Relaxed surfaces of Zr2Zn (I4/mmm)

Miller indices refer to the conventional cell with roughly a = 3.3 Å, c = 11.3 Å. A slab's termination, or an adsorbate's site, needn't be the most stable one. Unless it was free, the lattice is the bulk crystal's, which may come from another functional.

A (103) slab (4 Zn and 8 Zr atoms), relaxed in RPBE with the first 6 atoms held:
12
Lattice="3.3178 0 0 -1.6589 7.5971 0 0 0 22.6621" pbc="T T F"
Zr 0 3.528 10.007
Zn 1.659 1.077 10.078
Zr 1.659 6.223 10.148
Zr 0 1.354 12.514
Zn 0 6.501 12.584
Zr 1.659 4.05 12.655
Zn 1.659 3.113 7.519
Zr 0 5.633 7.6
Zr 0 0.701 7.704
Zr 1.659 6.876 14.958
Zr 1.659 1.945 15.062
Zn 0 4.465 15.143

A (103) slab (4 Zn and 8 Zr atoms), relaxed in RPBE with the first 6 atoms held:
12
Lattice="3.3178 0 0 -1.6589 7.5971 0 0 0 22.6621" pbc="T T F"
Zn 1.659 3.113 6.269
Zr 0 5.633 6.35
Zr 0 0.701 6.454
Zn 1.659 1.077 8.828
Zr 0 3.528 8.757
Zr 1.659 6.223 8.898
Zr 0 1.119 11.213
Zr 1.659 3.819 11.382
Zn 0 6.247 11.354
Zr 1.659 6.693 13.699
Zr 1.659 1.755 13.759
Zn 0 4.283 13.872

A (103) slab with H added as an adsorbate (1 H, 8 Zn and 16 Zr atoms), relaxed in RPBE with the first 12 atoms held:
25
Lattice="6.6356 0 0 -1.6589 7.5971 0 0 0 22.6621" pbc="T T F"
Zn 1.659 3.113 6.269
Zn 4.977 3.113 6.269
Zr 0 5.633 6.35
Zr 3.318 5.633 6.35
Zr 0 0.701 6.454
Zr 3.318 0.701 6.454
Zn 1.659 1.077 8.828
Zn 4.977 1.077 8.828
Zr 0 3.528 8.757
Zr 3.318 3.528 8.757
Zr 1.659 6.223 8.898
Zr 4.977 6.223 8.898
Zr -0.009 1.142 11.219
Zr 3.324 1.148 11.212
Zn 3.276 6.26 11.344
Zr 1.652 3.817 11.383
Zr 4.981 3.858 11.384
Zn 0.042 6.275 11.357
Zr 4.971 6.708 13.647
Zr 1.672 6.758 13.746
Zr 1.681 1.77 13.796
Zr 4.952 1.803 13.8
Zn 0.025 4.303 13.841
Zn 3.297 4.324 13.88
H 3.326 0.915 14.879

A (103) slab with H added as an adsorbate (1 H, 8 Zn and 16 Zr atoms), relaxed in RPBE with the first 12 atoms held:
25
Lattice="6.6356 0 0 -1.6589 7.5971 0 0 0 22.6621" pbc="T T F"
Zn 1.659 3.113 6.269
Zn 4.977 3.113 6.269
Zr 0 5.633 6.35
Zr 3.318 5.633 6.35
Zr 0 0.701 6.454
Zr 3.318 0.701 6.454
Zn 1.659 1.077 8.828
Zn 4.977 1.077 8.828
Zr 0 3.528 8.757
Zr 3.318 3.528 8.757
Zr 1.659 6.223 8.898
Zr 4.977 6.223 8.898
Zr 0.017 1.139 11.226
Zr 3.299 1.109 11.226
Zn -0.018 6.24 11.318
Zn 3.335 6.269 11.342
Zr 1.668 3.844 11.39
Zr 4.964 3.809 11.388
Zr 4.967 1.687 13.746
Zr 1.631 6.615 13.687
Zr 5.013 6.662 13.683
Zr 1.687 1.755 13.814
Zn -0.039 4.221 13.878
Zn 3.361 4.263 13.883
H 0.01 7.482 14.774
